Relaxed structures from a DFT study of acetone adsorbed on hydroxylated monoclinic ZrO2(-111), with 4.5 bridging OH per nm²

They can include metastable forms and reference structures, such as a clean host or a free molecule. Learned potentials proposed many of the starting structures, and made any amorphous part.

A slab (C3H18O79Zr36), relaxed in r2SCAN+rVV10 with the first 45 atoms held:
136
Lattice="11.9703 0 0 -4.9808 11.1149 0 0 0 31" pbc="T T F"
H 0.136 2.003 5.001
H 6.455 5.707 5.001
H 0.808 9.414 5
H 7.439 2.711 5.131
H 1.79 6.416 5.131
H -3.862 10.115 5.135
O -0.314 2.757 5.399
O 6.005 6.461 5.4
O 0.357 10.167 5.4
O 7.946 3.331 5.665
O 2.297 7.037 5.664
O -3.355 10.739 5.665
O 10.665 0.424 6.316
O 5.014 4.129 6.315
O -0.636 7.834 6.316
O 4.149 0.677 6.63
O 8.146 0.699 6.563
Zr 9.684 2.355 6.648
O -1.501 4.382 6.631
O 2.496 4.404 6.561
Zr 4.033 6.059 6.648
O -3.155 8.109 6.562
O 4.819 8.087 6.63
Zr -1.617 9.764 6.647
Zr 3.741 2.632 7.046
Zr -1.91 6.337 7.046
Zr 4.411 10.042 7.046
Zr 6.226 0.108 7.101
Zr 0.575 3.813 7.1
Zr 6.894 7.518 7.101
O 1.75 2.014 7.175
O 8.07 5.719 7.178
O 2.42 9.424 7.178
Zr 0.501 0.4 7.405
Zr 6.821 4.106 7.405
Zr 1.17 7.811 7.405
O 5.89 2.14 7.743
O 0.24 5.845 7.743
O 6.559 9.55 7.743
O -0.659 2.231 8.026
O 5.661 5.936 8.027
O 0.011 9.641 8.027
O 8.57 3.07 8.241
O 2.919 6.775 8.241
O -2.731 10.48 8.24
O 3.791 3.027 8.981
O -1.852 6.711 8.995
O 4.476 10.437 8.989
O 6.676 0.185 9.307
O 1.036 3.904 9.314
O 7.359 7.604 9.325
O 0.243 0.31 9.541
O 6.564 4.029 9.543
O 0.913 7.723 9.548
Zr -0.089 5.731 9.848
Zr 5.547 2.04 9.859
Zr 6.227 9.443 9.858
O 4.244 0.459 10.022
O -1.404 4.166 10.024
O 4.914 7.884 10
Zr -0.267 2.334 10.131
Zr 6.04 6.044 10.175
Zr 0.391 9.748 10.162
Zr 8.614 3.543 10.27
Zr 2.97 7.272 10.252
Zr -2.678 10.957 10.255
O 9.764 1.729 10.441
O 4.093 5.451 10.422
O -1.566 9.127 10.408
Zr 8.423 0.167 10.575
Zr 2.795 3.865 10.597
Zr -2.874 7.563 10.596
O 1.784 1.869 10.872
O 8.114 5.567 10.892
O 2.455 9.304 10.877
O 7.308 1.983 11.053
O 1.658 5.704 11.12
O -4.001 9.399 11.125
O 4.509 2.897 11.432
O -1.107 6.577 11.462
O 5.215 10.308 11.467
O -0.177 2.871 12.153
O 6.12 6.601 12.182
O 0.43 10.174 12.187
O 3.334 7.412 12.385
O -2.314 11.061 12.392
O 8.986 3.63 12.456
O 8.121 0.086 12.694
O 2.444 3.75 12.717
O -3.208 7.44 12.712
Zr 1.568 1.766 13.016
Zr 7.844 5.465 13.012
Zr 2.18 9.205 13.02
O 6.564 3.895 13.067
O 0.247 0.206 13.248
Zr 7.681 2.075 13.346
Zr 2.138 5.814 13.312
O 0.937 7.591 13.296
Zr -3.556 9.489 13.332
Zr 4.577 3.273 13.436
Zr -1.06 6.955 13.403
Zr 5.248 10.748 13.406
O 5.721 1.426 13.585
Zr -1.23 3.551 13.68
O 4.191 5.285 13.704
Zr 4.964 7.306 13.748
O -1.477 8.906 13.802
Zr -0.693 10.953 13.762
O 0.21 5.198 13.857
O 6.494 8.934 13.883
O 9.8 1.642 13.962
O -2.333 5.395 14.145
O 3.99 9.224 14.111
O 3.293 1.749 14.152
O 0.431 2.565 14.743
O 6.635 6.205 14.773
O 1.071 10.021 14.756
O 3.04 6.87 15.023
O -2.681 10.537 15.024
O 7.573 2.538 15.321
H 0.962 3.186 15.254
H 1.591 10.642 15.279
H 1.853 0.18 15.417
H 5.832 4.6 15.417
H 7.148 6.739 15.388
H 2.584 7.614 15.431
O 5.52 3.682 15.571
H 5.386 1.197 16.172
C 6.623 2.95 16.225
H 7.774 4.701 16.699
C 5.953 1.768 16.907
C 7.263 3.897 17.231
H 6.714 1.128 17.356
H 5.263 2.105 17.681
H 8.007 3.35 17.811
H 6.519 4.317 17.908

A slab (C3H18O79Zr36), relaxed in r2SCAN+rVV10 with the first 45 atoms held:
136
Lattice="11.9703 0 0 -4.9808 11.1149 0 0 0 31" pbc="T T F"
H 0.136 2.003 5.001
H 6.455 5.707 5.001
H 0.808 9.414 5
H 7.439 2.711 5.131
H 1.79 6.416 5.131
H -3.862 10.115 5.135
O -0.314 2.757 5.399
O 6.005 6.461 5.4
O 0.357 10.167 5.4
O 7.946 3.331 5.665
O 2.297 7.037 5.664
O -3.355 10.739 5.665
O 10.665 0.424 6.316
O 5.014 4.129 6.315
O -0.636 7.834 6.316
O 4.149 0.677 6.63
O 8.146 0.699 6.563
Zr 9.684 2.355 6.648
O -1.501 4.382 6.631
O 2.496 4.404 6.561
Zr 4.033 6.059 6.648
O -3.155 8.109 6.562
O 4.819 8.087 6.63
Zr -1.617 9.764 6.647
Zr 3.741 2.632 7.046
Zr -1.91 6.337 7.046
Zr 4.411 10.042 7.046
Zr 6.226 0.108 7.101
Zr 0.575 3.813 7.1
Zr 6.894 7.518 7.101
O 1.75 2.014 7.175
O 8.07 5.719 7.178
O 2.42 9.424 7.178
Zr 0.501 0.4 7.405
Zr 6.821 4.106 7.405
Zr 1.17 7.811 7.405
O 5.89 2.14 7.743
O 0.24 5.845 7.743
O 6.559 9.55 7.743
O -0.659 2.231 8.026
O 5.661 5.936 8.027
O 0.011 9.641 8.027
O 8.57 3.07 8.241
O 2.919 6.775 8.241
O -2.731 10.48 8.24
O 3.795 3.017 8.98
O -1.858 6.702 8.995
O 4.469 10.433 8.987
O 6.682 0.185 9.309
O 1.028 3.904 9.312
O 7.357 7.598 9.324
O 0.241 0.311 9.543
O 6.567 4.026 9.542
O 0.911 7.723 9.546
Zr 5.564 2.029 9.839
Zr -0.093 5.735 9.848
Zr 6.229 9.441 9.85
O 4.252 0.461 10.03
O 4.916 7.879 10.011
O -1.406 4.165 10.052
Zr -0.272 2.333 10.153
Zr 6.039 6.043 10.171
Zr 0.389 9.744 10.17
Zr 8.614 3.541 10.283
Zr 2.969 7.267 10.259
Zr -2.678 10.957 10.256
O 9.752 1.73 10.44
O 4.089 5.443 10.412
O -1.565 9.126 10.403
Zr 8.419 0.167 10.581
Zr 2.775 3.872 10.575
Zr -2.877 7.564 10.595
O 1.797 1.868 10.86
O 8.099 5.557 10.913
O 2.454 9.29 10.886
O 7.299 1.994 11.076
O 1.652 5.705 11.114
O -4 9.401 11.114
O 4.552 2.928 11.413
O 5.206 10.306 11.44
O -1.103 6.594 11.454
O -0.177 2.831 12.173
O 6.095 6.54 12.192
O 0.427 10.172 12.195
O 3.341 7.372 12.399
O -2.306 11.06 12.392
O 8.942 3.639 12.514
O 8.098 0.059 12.689
O 2.454 3.749 12.674
O -3.214 7.451 12.696
Zr 1.555 1.76 13.008
Zr 7.827 5.492 13.047
Zr 2.183 9.192 13.03
O 0.262 0.177 13.248
Zr 2.145 5.794 13.33
O 0.947 7.58 13.316
Zr -3.554 9.484 13.338
Zr 7.721 2.034 13.406
Zr 4.582 3.244 13.357
O 6.585 3.877 13.405
Zr -1.053 6.97 13.394
Zr 5.256 10.708 13.374
O 5.735 1.428 13.645
Zr -1.238 3.558 13.744
O 9.842 1.583 13.827
O 4.183 5.218 13.804
Zr 4.973 7.288 13.782
O -1.473 8.911 13.807
O 6.483 8.905 13.811
Zr -0.691 10.95 13.778
O 0.209 5.185 13.851
O 3.303 1.773 14.141
O -2.33 5.462 14.133
O 3.986 9.21 14.119
O 0.453 2.53 14.733
O 6.651 6.282 14.783
O 1.075 10.028 14.766
O 3.041 6.864 15.038
O -2.667 10.552 15.023
H 6.313 5.485 15.208
H 0.947 3.094 15.335
H 1.591 10.684 15.251
H 1.862 0.194 15.413
O 7.784 2.201 15.448
H 2.589 7.62 15.432
O 9.708 3.5 15.834
H 9.334 4.397 15.815
H 10.106 0.987 16.152
C 8.681 2.565 16.406
C 9.481 1.392 16.946
H 7.458 4.206 17.076
H 8.792 0.625 17.299
C 7.98 3.348 17.508
H 10.124 1.703 17.77
H 7.237 2.707 17.983
H 8.686 3.698 18.261

A slab (C3H18O79Zr36), relaxed in r2SCAN+rVV10 with the first 45 atoms held:
136
Lattice="11.9703 0 0 -4.9808 11.1149 0 0 0 31" pbc="T T F"
H 0.136 2.003 5.001
H 6.455 5.707 5.001
H 0.808 9.414 5
H 7.439 2.711 5.131
H 1.79 6.416 5.131
H -3.862 10.115 5.135
O -0.314 2.757 5.399
O 6.005 6.461 5.4
O 0.357 10.167 5.4
O 7.946 3.331 5.665
O 2.297 7.037 5.664
O -3.355 10.739 5.665
O 10.665 0.424 6.316
O 5.014 4.129 6.315
O -0.636 7.834 6.316
O 4.149 0.677 6.63
O 8.146 0.699 6.563
Zr 9.684 2.355 6.648
O -1.501 4.382 6.631
O 2.496 4.404 6.561
Zr 4.033 6.059 6.648
O -3.155 8.109 6.562
O 4.819 8.087 6.63
Zr -1.617 9.764 6.647
Zr 3.741 2.632 7.046
Zr -1.91 6.337 7.046
Zr 4.411 10.042 7.046
Zr 6.226 0.108 7.101
Zr 0.575 3.813 7.1
Zr 6.894 7.518 7.101
O 1.75 2.014 7.175
O 8.07 5.719 7.178
O 2.42 9.424 7.178
Zr 0.501 0.4 7.405
Zr 6.821 4.106 7.405
Zr 1.17 7.811 7.405
O 5.89 2.14 7.743
O 0.24 5.845 7.743
O 6.559 9.55 7.743
O -0.659 2.231 8.026
O 5.661 5.936 8.027
O 0.011 9.641 8.027
O 8.57 3.07 8.241
O 2.919 6.775 8.241
O -2.731 10.48 8.24
O 3.799 3.017 8.985
O -1.855 6.72 8.993
O 4.469 10.419 8.991
O 6.689 0.196 9.314
O 1.03 3.904 9.317
O 7.362 7.607 9.326
O 0.242 0.312 9.545
O 6.562 4.019 9.546
O 0.911 7.726 9.546
Zr 5.564 2.029 9.844
Zr 6.235 9.438 9.846
Zr -0.099 5.742 9.858
O 4.243 0.468 9.998
O -1.409 4.166 10.016
O 4.918 7.875 10.01
Zr -0.284 2.341 10.165
Zr 6.04 6.047 10.167
Zr 0.389 9.75 10.164
Zr 8.617 3.55 10.264
Zr 2.969 7.262 10.26
Zr -2.679 10.971 10.256
O 9.741 1.722 10.416
O 4.093 5.433 10.417
O -1.557 9.142 10.423
Zr 8.426 0.156 10.588
Zr 2.772 3.868 10.576
Zr -2.859 7.561 10.607
O 1.771 1.882 10.874
O 8.096 5.573 10.891
O 2.452 9.284 10.882
O 7.3 1.989 11.115
O 1.652 5.701 11.107
O -3.991 9.405 11.123
O 4.537 2.883 11.437
O 5.221 10.291 11.448
O -1.114 6.579 11.464
O -0.233 2.825 12.194
O 6.089 6.534 12.191
O 0.474 10.29 12.168
O 8.979 3.643 12.401
O 3.34 7.368 12.392
O -2.314 11.108 12.392
O 8.103 0.043 12.695
O 2.442 3.756 12.679
O -3.223 7.443 12.718
Zr 1.52 1.794 13.019
Zr 7.839 5.475 13.022
Zr 2.197 9.2 13.022
O 0.939 7.587 13.235
O 0.277 0.18 13.288
Zr 7.762 2.071 13.341
O 6.583 3.877 13.3
Zr 2.102 5.791 13.316
Zr -3.527 9.503 13.303
Zr 4.59 3.262 13.374
Zr -1.052 6.965 13.444
Zr 5.277 10.663 13.389
O -1.474 8.964 13.681
Zr -0.665 10.985 13.745
O 5.825 1.474 13.816
O 9.842 1.507 13.802
Zr -1.356 3.53 13.784
O 0.195 5.175 13.845
O 4.18 5.221 13.793
Zr 4.959 7.236 13.779
O 6.529 8.898 13.897
O 3.309 1.782 14.132
O -2.338 5.44 14.123
O 4.001 9.159 14.106
O 0.389 2.571 14.772
O 6.709 6.285 14.771
O 0.973 9.915 14.76
O 8.645 3.117 15.046
O 2.997 6.838 15.034
H 7.186 7.037 15.139
H 0.607 9.097 15.127
O -2.612 10.513 15.066
H 0.9 3.235 15.248
H 1.917 0.165 15.44
H 8.177 3.872 15.42
H 2.562 7.594 15.442
O -0.545 7.491 15.765
H -2.899 6.642 16.173
H -3.232 8.394 16.378
C -1.246 7.881 16.695
C -2.691 7.525 16.778
H 0.374 8.968 17.58
C -0.689 8.797 17.732
H -1.227 9.748 17.651
H -3.022 7.388 17.807
H -0.878 8.409 18.734

A slab (H12O78Zr36), relaxed in r2SCAN+rVV10 with the first 45 atoms held:
126
Lattice="11.9703 0 0 -4.9808 11.1149 0 0 0 27" pbc="T T F"
H 0.136 2.003 5.001
H 6.455 5.707 5.001
H 0.808 9.414 5
H 7.439 2.711 5.131
H 1.79 6.416 5.131
H -3.862 10.115 5.135
O -0.314 2.757 5.399
O 6.005 6.461 5.4
O 0.357 10.167 5.4
O 7.946 3.331 5.665
O 2.297 7.037 5.664
O -3.355 10.739 5.665
O 10.665 0.424 6.316
O 5.014 4.129 6.315
O -0.636 7.834 6.316
O 4.149 0.677 6.63
O 8.146 0.699 6.563
Zr 9.684 2.355 6.648
O -1.501 4.382 6.631
O 2.496 4.404 6.561
Zr 4.033 6.059 6.648
O -3.155 8.109 6.562
O 4.819 8.087 6.63
Zr -1.617 9.764 6.647
Zr 3.741 2.632 7.046
Zr -1.91 6.337 7.046
Zr 4.411 10.042 7.046
Zr 6.226 0.108 7.101
Zr 0.575 3.813 7.1
Zr 6.894 7.518 7.101
O 1.75 2.014 7.175
O 8.07 5.719 7.178
O 2.42 9.424 7.178
Zr 0.501 0.4 7.405
Zr 6.821 4.106 7.405
Zr 1.17 7.811 7.405
O 5.89 2.14 7.743
O 0.24 5.845 7.743
O 6.559 9.55 7.743
O -0.659 2.231 8.026
O 5.661 5.936 8.027
O 0.011 9.641 8.027
O 8.57 3.07 8.241
O 2.919 6.775 8.241
O -2.731 10.48 8.24
O 3.782 3.018 8.997
O -1.852 6.703 8.996
O 4.482 10.433 8.984
O 6.672 0.206 9.318
O 1.045 3.902 9.334
O 7.361 7.598 9.315
O 0.242 0.313 9.544
O 6.573 4.029 9.545
O 0.907 7.715 9.549
Zr 5.501 2.063 9.885
Zr -0.069 5.729 9.85
Zr 6.234 9.434 9.857
O 4.23 0.455 10.023
O -1.399 4.171 10.009
O 4.914 7.888 10.003
Zr -0.258 2.338 10.131
Zr 6.043 6.045 10.168
Zr 0.385 9.753 10.156
Zr 8.634 3.571 10.252
Zr 2.97 7.267 10.253
Zr -2.687 10.948 10.263
O 9.747 1.735 10.438
O 4.097 5.456 10.4
O -1.565 9.119 10.412
Zr 8.427 0.149 10.54
Zr -2.874 7.551 10.598
Zr 2.846 3.849 10.669
O 1.781 1.864 10.893
O 8.105 5.569 10.903
O 2.434 9.307 10.854
O 7.298 2.001 11.096
O 1.674 5.695 11.139
O -4.014 9.382 11.114
O 4.551 2.909 11.483
O -1.107 6.569 11.465
O 5.21 10.306 11.462
O -0.232 2.843 12.157
O 6.137 6.583 12.17
O 0.435 10.226 12.188
O 8.964 3.66 12.427
O 3.307 7.454 12.374
O -2.359 11.008 12.389
O 8.12 0.061 12.647
O -3.202 7.449 12.722
O 2.408 3.726 12.783
Zr 1.561 1.75 13.023
Zr 2.167 9.2 13.015
Zr 7.82 5.486 13.055
Zr 7.659 2.051 13.175
O 0.195 0.228 13.265
Zr 2.141 5.809 13.304
O 0.928 7.587 13.307
Zr -3.578 9.491 13.33
O 6.629 3.868 13.447
Zr -1.067 6.954 13.407
Zr 5.215 10.742 13.401
O 4.195 5.337 13.51
Zr 4.57 3.298 13.71
Zr -1.245 3.577 13.677
Zr 4.96 7.307 13.734
O 5.843 1.427 13.827
O 0.176 5.192 13.839
O -1.473 8.909 13.814
O 6.444 8.973 13.824
Zr -0.695 10.912 13.784
O 3.307 1.637 14.072
O 9.585 1.706 14.066
O 3.96 9.236 14.123
O -2.351 5.396 14.157
O 0.384 2.557 14.738
O 6.652 6.335 14.746
O 1.049 9.969 14.767
O 3.097 6.82 15.019
O -2.743 10.498 15.034
H 0.918 3.138 15.291
H 1.548 10.618 15.275
H 1.791 0.13 15.448
H 7.141 6.852 15.392
H 2.658 7.548 15.474
O 4.398 3.609 15.669
H 4.518 4.491 16.029
